Relaxed structures from a DFT study of ZnMe2 adsorbed on a free monolayer of MoS2

They can include metastable forms and reference structures, such as a clean host or a free molecule. Learned potentials proposed many of the starting structures, and made any amorphous part.

A slab (C2H6Mo16S32Zn), relaxed in r2SCAN+rVV10 with the first atom held:
57
Lattice="12.6927 0 0 -6.3464 10.9922 0 0 0 24" pbc="T T F"
S 1.587 0.916 5
S 4.759 0.917 4.998
S 7.933 0.915 4.998
S 11.106 0.915 4.999
S 0.001 3.662 4.993
S 3.173 3.662 4.999
S 6.344 3.663 4.997
S 9.517 3.661 4.993
S -1.585 6.412 4.99
S 1.587 6.412 4.996
S 4.758 6.411 4.999
S 7.929 6.411 4.994
S -3.174 9.161 4.992
S 0 9.161 4.996
S 3.173 9.16 5
S 6.344 9.159 4.998
Mo -1.588 4.58 6.545
Mo -3.174 7.326 6.544
Mo -0.001 7.328 6.55
Mo -0.001 1.833 6.553
Mo 3.174 1.832 6.556
Mo 6.346 1.832 6.553
Mo 9.519 1.832 6.553
Mo 1.585 4.58 6.551
Mo 4.759 4.579 6.554
Mo 7.932 4.579 6.55
Mo 3.172 7.327 6.554
Mo 6.346 7.327 6.553
Mo -4.76 10.073 6.551
Mo -1.588 10.075 6.551
Mo 1.586 10.076 6.554
Mo 4.76 10.076 6.555
S 1.585 0.913 8.107
S 4.761 0.915 8.108
S 7.933 0.916 8.108
S 11.106 0.917 8.111
S -0.006 3.669 8.1
S 3.171 3.664 8.111
S 6.347 3.664 8.108
S 9.52 3.666 8.105
S -1.589 6.411 8.102
S 1.584 6.411 8.108
S 4.76 6.411 8.109
S 7.935 6.412 8.105
S -3.173 9.153 8.1
S -0.002 9.159 8.108
S 3.172 9.16 8.11
S 6.348 9.159 8.11
H -2.348 10.55 10.787
H -0.1 2.386 10.881
H 1.322 3.43 10.898
H -3.773 9.556 11.093
Zn 1.984 1.017 11.302
C 0.856 2.567 11.38
C -3.24 10.456 11.411
H 0.644 2.838 12.418
H -2.91 10.3 12.442

A slab (C2H6Mo16S32Zn), relaxed in r2SCAN+rVV10 with the first atom held:
57
Lattice="12.6927 0 0 -6.3464 10.9922 0 0 0 24" pbc="T T F"
S 1.587 0.916 5
S 4.759 0.917 4.998
S 7.932 0.916 4.998
S 11.106 0.915 4.998
S 0 3.663 4.992
S 3.174 3.663 4.999
S 6.344 3.664 4.998
S 9.517 3.662 4.994
S -1.586 6.413 4.991
S 1.588 6.413 4.996
S 4.759 6.411 4.999
S 7.929 6.411 4.995
S -3.174 9.161 4.993
S 0.001 9.161 4.996
S 3.174 9.161 4.999
S 6.345 9.16 4.999
Mo -1.588 4.581 6.545
Mo 1.586 4.58 6.55
Mo -3.173 7.327 6.545
Mo -0.001 7.328 6.55
Mo -0.002 1.834 6.553
Mo 3.174 1.832 6.556
Mo 6.346 1.832 6.554
Mo 9.519 1.832 6.553
Mo 4.759 4.58 6.555
Mo 7.932 4.58 6.551
Mo 3.173 7.328 6.554
Mo 6.346 7.328 6.554
Mo -4.759 10.074 6.553
Mo -1.587 10.076 6.551
Mo 1.586 10.076 6.553
Mo 4.76 10.076 6.555
S 1.585 0.915 8.107
S 4.761 0.915 8.109
S 7.933 0.916 8.109
S 11.106 0.917 8.11
S -0.004 3.67 8.1
S 3.17 3.665 8.111
S 6.347 3.664 8.109
S 9.521 3.666 8.106
S -1.588 6.411 8.103
S 1.584 6.412 8.107
S 4.759 6.412 8.11
S 7.935 6.412 8.106
S -3.172 9.153 8.101
S -0.002 9.159 8.107
S 3.172 9.16 8.11
S 6.348 9.16 8.111
H -0.44 2.271 10.821
H -2.578 10.607 10.825
H 0.936 3.355 11.03
H -3.956 9.528 11.045
Zn 1.664 0.946 11.313
C 0.467 2.442 11.406
C -3.484 10.442 11.413
H 0.166 2.626 12.441
H -3.182 10.267 12.449

A slab (C2H6Mo16S32Zn), relaxed in r2SCAN+rVV10 with the first atom held:
57
Lattice="12.6927 0 0 -6.3464 10.9922 0 0 0 24" pbc="T T F"
S 1.587 0.916 5
S 4.758 0.916 4.996
S 7.932 0.915 4.993
S 11.106 0.915 4.993
S 0 3.666 4.998
S 3.172 3.664 5
S 6.345 3.667 4.996
S 9.519 3.667 4.995
S -1.586 6.413 4.999
S 1.586 6.412 5.001
S 4.758 6.412 4.999
S 7.933 6.413 4.997
S -3.175 9.161 4.999
S -0.001 9.16 4.999
S 3.173 9.16 4.998
S 6.347 9.161 4.998
Mo 6.347 1.833 6.548
Mo 9.518 1.833 6.546
Mo -0.003 1.833 6.551
Mo 3.174 1.832 6.555
Mo -1.587 4.581 6.553
Mo 1.586 4.58 6.556
Mo 4.759 4.58 6.554
Mo 7.932 4.581 6.551
Mo -3.174 7.328 6.553
Mo -0.001 7.329 6.555
Mo 3.173 7.329 6.555
Mo 6.346 7.328 6.553
Mo -4.761 10.076 6.555
Mo -1.587 10.077 6.554
Mo 1.586 10.077 6.553
Mo 4.759 10.077 6.553
S 1.582 0.918 8.109
S 4.766 0.919 8.104
S 7.933 0.919 8.105
S 11.101 0.92 8.101
S -0.002 3.663 8.11
S 3.174 3.664 8.112
S 6.347 3.663 8.107
S 9.518 3.663 8.106
S -1.588 6.412 8.109
S 1.586 6.413 8.111
S 4.76 6.412 8.11
S 7.932 6.411 8.108
S -3.173 9.159 8.11
S 0 9.162 8.11
S 3.173 9.163 8.11
S 6.345 9.158 8.108
H 5.407 10.358 10.766
H -2.572 10.628 10.81
H 3.619 1.388 10.943
H 11.666 1.086 11.148
Zn 1.371 0.287 11.295
C 12.154 0.146 11.417
C 3.283 0.438 11.367
H 3.636 0.39 12.4
H 5.517 10.895 12.443

A slab (C2H6Mo16S32Zn), relaxed in r2SCAN+rVV10 with the first atom held:
57
Lattice="12.6927 0 0 -6.3464 10.9922 0 0 0 24" pbc="T T F"
S 1.587 0.916 5
S 4.759 0.915 5.001
S 7.933 0.914 4.999
S 11.107 0.915 4.998
S 0.001 3.662 4.999
S 3.172 3.661 4.996
S 6.348 3.661 4.996
S 9.521 3.662 4.997
S -1.585 6.411 4.999
S 1.586 6.41 4.999
S 4.758 6.411 4.993
S 7.936 6.41 4.995
S -3.171 9.159 4.998
S 0 9.159 5.001
S 3.173 9.159 4.999
S 6.346 9.16 4.993
Mo 4.761 4.579 6.548
Mo 6.347 7.326 6.547
Mo -0.001 1.831 6.556
Mo 3.174 1.832 6.556
Mo 6.347 1.831 6.554
Mo 9.519 1.831 6.553
Mo -1.587 4.579 6.553
Mo 1.588 4.578 6.554
Mo 7.934 4.578 6.551
Mo -3.173 7.326 6.553
Mo 0.001 7.326 6.555
Mo 3.174 7.327 6.553
Mo -4.76 10.072 6.551
Mo -1.587 10.075 6.556
Mo 1.587 10.075 6.555
Mo 4.761 10.075 6.553
S 1.586 0.91 8.108
S 4.76 0.916 8.112
S 7.933 0.915 8.11
S 11.104 0.915 8.108
S -0.001 3.663 8.11
S 3.178 3.667 8.105
S 6.346 3.664 8.107
S 9.519 3.663 8.108
S -1.587 6.41 8.11
S 1.588 6.41 8.11
S 4.762 6.41 8.105
S 7.931 6.411 8.106
S -3.175 9.158 8.11
S 0.001 9.159 8.111
S 3.176 9.158 8.11
S 6.347 9.153 8.101
H 1.588 3.406 10.814
H 5.295 10.486 10.76
H 3.014 2.373 10.93
H 6.722 9.531 11.163
Zn 0.92 1.008 11.298
C 2.031 2.572 11.365
C 6.164 10.434 11.421
H 2.183 2.898 12.397
H 5.796 10.318 12.444
